Relaxed crystal structures

Bi2MgTe4 (R-3m), relaxed in HSE06+D3:
{"group": "R-3m", "cell": {"a": 4.277, "c": 40.058}, "sites": [["Bi", "6c", 0, 0, 0.424], ["Mg", "3a", 0, 0, 0], ["Te", "6c", 0, 0, 0.1333], ["Te", "6c", 0, 0, 0.2942]]}

Ca2Bi2TeI2 (R-3m), relaxed in HSE06+D3:
{"group": "R-3m", "cell": {"a": 4.361, "c": 44.751}, "sites": [["Te", "3a", 0, 0, 0], ["Ca", "6c", 0, 0, 0.2923], ["I", "6c", 0, 0, 0.4141], ["Bi", "6c", 0, 0, 0.1483]]}

K4ZnBi2 (R-3m), relaxed in HSE06+D3:
{"group": "R-3m", "cell": {"a": 5.925, "c": 28.699}, "sites": [["Zn", "3a", 0, 0, 0], ["Bi", "6c", 0, 0, 0.0883], ["K", "6c", 0, 0, 0.2094], ["K", "6c", 0, 0, 0.3802]]}

PbBi2Te4 (R-3m), relaxed in HSE06+D3:
{"group": "R-3m", "cell": {"a": 4.356, "c": 42.018}, "sites": [["Pb", "3a", 0, 0, 0], ["Bi", "6c", 0, 0, 0.24], ["Te", "6c", 0, 0, 0.1331], ["Te", "6c", 0, 0, 0.3793]]}

SrBi2Te4 (R-3m), relaxed in HSE06+D3:
{"group": "R-3m", "cell": {"a": 4.379, "c": 42.945}, "sites": [["Sr", "3a", 0, 0, 0], ["Bi", "6c", 0, 0, 0.2401], ["Te", "6c", 0, 0, 0.132], ["Te", "6c", 0, 0, 0.38]]}

Bi2SnTe4 (R-3m), relaxed in HSE06+D3:
{"group": "R-3m", "cell": {"a": 4.316, "c": 42.063}, "sites": [["Sn", "3a", 0, 0, 0], ["Bi", "6c", 0, 0, 0.2416], ["Te", "6c", 0, 0, 0.1322], ["Te", "6c", 0, 0, 0.3769]]}
